Relaxed point defects in SrSiO3 (C2/c)

Each is one defect in a periodic cell, named by the atoms that it adds and removes. Nearby atoms may have rearranged, and its site needn't be the most stable one. Unless it was free, the lattice is the bulk crystal's, which may come from another functional.

One interstitial O atom (O55Si18Sr18), relaxed in r2SCAN with the lattice free:
91
Lattice="4.0102 0.0033 -10.1814 -16.3618 -0.0166 10.1844 1.8561 10.7425 -20.3602" pbc="T T T"
Sr 2.769 9.019 -25.462
O 5.014 7.827 -24.396
Si 4.401 7.463 -22.968
O 2.854 8.1 -22.933
O -2.049 9.402 -22.93
O 0.702 7.821 -21.458
Sr -1.245 8.94 -20.38
O 2.981 6.496 -19.319
O 0.803 10.265 -19.259
O -7.583 10.027 -19.15
O -3.08 10.04 -19.219
Si 2.373 6.849 -17.889
O 2.147 8.507 -17.866
O -5.309 9.787 -17.852
O 0.831 6.211 -17.841
Si -0.715 6.849 -17.803
O -0.497 8.504 -17.825
Si 0.82 9.526 -17.849
Si -6.855 10.419 -17.792
Si -3.765 10.433 -17.843
O -1.315 6.492 -16.367
O -3.161 10.089 -16.403
O -11.512 10.252 -16.436
O -7.424 10.058 -16.345
Sr -9.412 8.9 -15.372
Sr 0.911 5.297 -15.305
Sr -5.261 8.891 -15.286
O -1.183 4.045 -14.154
O 2.799 4.262 -14.109
O -7.407 7.645 -14.147
O -3.37 7.828 -14.105
O 0.169 5.803 -12.773
O 3.672 2.227 -12.728
Si -1.153 4.785 -12.744
O -2.48 5.8 -12.725
Si -2.701 7.457 -12.707
Si -7.375 8.373 -12.733
O -8.707 9.403 -12.697
O -5.156 4.242 -11.368
O -11.31 7.811 -11.373
O -1.125 4.053 -11.331
O -7.352 7.625 -11.33
Sr 2.928 1.728 -10.184
Sr -1.03 1.889 -10.159
Sr -3.251 5.297 -10.2
Sr -7.279 5.422 -10.2
Sr 0.919 5.369 -10.193
Sr -13.441 9.008 -10.21
Sr -9.417 8.8 -10.141
O 0.837 2.933 -9.005
O -3.194 3.167 -9.022
O -5.387 6.473 -9.024
O -9.386 6.637 -9.05
O -1.832 1.355 -7.675
Si -3.155 2.369 -7.65
Si -7.803 3.283 -7.667
O -10.677 4.926 -7.575
O -8.024 4.936 -7.637
Si -9.354 5.939 -7.62
O -7.125 2.914 -6.276
O -13.318 6.466 -6.304
O -3.136 3.085 -6.223
O -9.328 6.7 -6.223
Sr -5.209 1.878 -5.155
Sr -1.097 1.78 -5.091
Sr -11.435 5.433 -5.077
Sr -7.26 5.366 -5.092
O -7.28 0.587 -4.189
O 0.969 0.452 -3.958
O -3.069 0.677 -4.014
O -9.206 4.246 -4.023
Si -6.717 0.278 -2.748
Si -3.671 0.314 -2.586
Si -11.359 1.198 -2.554
O -10.05 2.223 -2.611
Si -9.818 3.872 -2.596
O -11.364 4.515 -2.557
O -5.234 0.951 -2.542
Si -12.906 3.868 -2.522
O -7.746 0.885 -1.622
O -3.007 0.693 -1.191
O -11.336 0.48 -1.131
O -13.51 4.222 -1.088
O -7.082 0.51 -0.342
Sr -9.293 1.796 0.06
O -11.229 2.929 1.072
O -8.49 1.339 2.543
O -13.351 2.629 2.568
Si -14.895 3.269 2.599
O -15.514 2.885 4.017
Sr -13.301 1.695 5.05
